Relaxed point defects in InAlSe3 (P61)

Each is one defect in a periodic cell, named by the atoms that it adds and removes. Nearby atoms may have rearranged, and its site needn't be the most stable one. Unless it was free, the lattice is the bulk crystal's, which may come from another functional.

In in place of one Se atom (Al18In19Se53, charge +2, atomic moments summing to 0.5 μB), relaxed in r2SCAN+rVV10:
90
Lattice="10.5125 6.0694 0 0 12.1387 0 0 0 18.7241" pbc="T T T"
In 2.362 8.15 0
In 5.804 14.173 -0.001
Se 1.11 2.025 0.227
Se 4.392 4.303 0.212
Se 8.09 10.364 0.193
Se 1.02 10.455 0.193
Se 7.941 5.992 0.315
Se 0.884 6.024 0.417
Se 4.415 11.948 0.39
Al 4.521 4.016 2.591
Al 1 10.139 2.585
Al 8.303 10.215 2.617
In 10.498 8.336 2.771
Se 6.017 14.344 2.833
Se 2.622 8.418 2.855
In 4.771 12.063 3.114
In 8.322 6.087 3.187
In 1.197 6.275 3.217
Se 5.552 6.079 3.282
Se 1.948 12.255 3.337
Se 9.042 12.367 3.321
Se 6.122 9.757 3.428
Se 9.361 15.824 3.457
Se 2.29 3.866 3.555
Al 5.761 5.94 5.681
Al 2.272 12.037 5.743
Al 9.26 12.125 5.739
Se 4.628 12.337 5.844
Se 1.078 6.446 6.027
Se 8.091 6.363 5.985
In 5.907 10.065 6.218
In 9.342 16.209 6.273
Se 0.986 1.818 6.411
In 2.292 4.171 6.432
Se 4.464 7.84 6.398
Se 1.435 9.981 6.536
Se 8.515 10.024 6.523
Se 7.904 13.966 6.46
Se 4.889 3.91 6.568
Al 1.201 1.869 8.826
Al 4.758 7.964 8.801
Al 8.231 14.059 8.856
Se 5.592 10.184 9.026
Se 9.074 16.267 9.095
Se 2.026 4.084 9.164
In 8.184 10.109 9.345
In 4.651 4.003 9.392
Se 9.407 7.735 9.443
In 1.154 10.029 9.352
Se 2.486 7.735 9.556
Se 2.585 12.224 9.573
Se 5.948 13.825 9.566
Se 6.073 6.185 9.663
Se 9.587 12.294 9.687
Al 9.434 8.02 11.829
Al 2.492 8.042 11.959
Al 5.969 14.142 11.961
Se 4.486 3.84 12.237
Se 1.005 9.889 12.208
Se 8.009 9.885 12.175
In 2.411 12.058 12.365
Se 1.198 2.283 12.49
In 5.851 6.052 12.457
In 9.356 12.112 12.495
Se 8.529 5.917 12.566
Se 1.511 5.966 12.72
Se 5.03 12.037 12.692
Se 4.673 8.365 12.811
Se 8.153 14.425 12.819
Al 8.25 6.091 14.948
In 1.178 2.087 15.1
Al 1.187 6.176 15.108
Al 4.694 12.265 15.083
Se 5.942 5.772 15.318
Se 9.378 11.866 15.348
Se 2.345 11.954 15.352
In 4.681 8.051 15.602
Se 9.092 8.264 15.576
In 8.143 14.155 15.613
Se 5.992 10.373 15.849
Se 9.577 16.424 15.784
Se 2.4 4.22 15.943
Se 2.078 8.205 15.936
Se 5.536 14.302 15.939
In 9.15 8.094 18.155
Al 5.749 10.182 18.249
Al 9.255 16.324 18.179
Al 2.074 4.145 18.347
Se 8.406 14.12 18.445
Se 4.955 7.96 18.453

In in place of one Se atom (Al18In19Se53, charge -2, atomic moments summing to 0.6 μB), relaxed in r2SCAN+rVV10:
90
Lattice="10.5125 6.0694 0 0 12.1387 0 0 0 18.7241" pbc="T T T"
In 9.388 7.759 0.045
In 2.398 8.241 0.076
In 5.855 14.08 0.112
Se 4.578 4.3 0.238
Se 0.908 10.477 0.217
Se 1.045 6.01 0.331
Se 8.22 10.225 0.34
In 8.004 5.936 2.469
Al 4.464 3.881 2.622
Al 0.778 10.23 2.642
Al 8.265 10.072 2.779
Se 5.758 14.066 2.829
Se 2.468 8.535 2.899
In 4.161 11.675 2.878
In 1.233 6.213 3.156
Se 5.367 6.003 3.269
Se 9.068 12.269 3.293
Se 6.068 9.68 3.434
Se 1.315 12.473 3.399
Se 9.124 15.707 3.355
Se 2.227 3.793 3.47
In 9.476 7.9 3.848
Al 5.817 6.072 5.61
Al 2.167 12.128 5.649
Al 9.308 12.146 5.69
Se 1.116 6.447 6.024
Se 4.446 12.467 6.007
In 9.274 16.299 6.03
Se 8.116 6.511 6.072
In 5.806 10.252 6.07
In 2.387 4.173 6.238
Se 4.483 7.927 6.394
Se 7.953 13.995 6.427
Se 0.996 1.924 6.541
Se 1.341 10.079 6.507
Se 4.994 4.027 6.552
Se 8.425 10.136 6.584
Al 4.782 8.058 8.778
Al 8.275 14.126 8.814
Al 1.304 2.018 8.919
Se 5.591 10.261 9.045
Se 2.131 4.229 9.122
Se 9.051 16.343 9.06
In 4.729 4.083 9.347
In 1.126 10.174 9.326
In 8.172 10.156 9.357
Se 2.493 7.876 9.512
Se 5.989 13.876 9.529
Se 9.526 7.854 9.582
Se 6.101 6.297 9.68
Se 2.594 12.332 9.707
Se 9.611 12.344 9.654
Al 2.513 8.141 11.915
Al 6 14.147 11.938
Al 9.52 8.123 11.985
Se 4.545 3.874 12.178
Se 1.007 9.954 12.181
Se 8.031 9.966 12.2
In 9.425 12.158 12.45
In 5.894 6.101 12.476
In 2.39 12.156 12.51
Se 1.574 6.043 12.637
Se 8.56 6.015 12.642
Se 5.053 12.065 12.68
Se 4.681 8.405 12.818
Se 8.186 14.442 12.778
Se 1.185 2.326 12.863
Al 1.31 6.2 15.05
Al 8.332 6.087 15.068
Al 4.837 12.174 15.132
Se 5.976 5.77 15.259
Se 2.486 11.82 15.3
Se 9.505 11.822 15.275
In 8.165 14.048 15.579
In 1.282 1.98 15.717
In 4.75 8.058 15.651
Se 9.627 16.274 15.693
Se 2.61 4.318 15.784
Se 6.229 10.279 15.767
Se 2.144 8.238 15.923
Se 5.596 14.28 15.881
Se 9.182 8.106 15.956
Al 9.22 16.1 18.076
Al 2.335 4.203 18.187
Al 5.972 10.177 18.203
Se 8.455 13.88 18.404
Se 1.609 1.987 18.454
Se 4.984 8.005 18.46
Se 7.631 5.599 18.551
Se 4.451 11.885 18.686
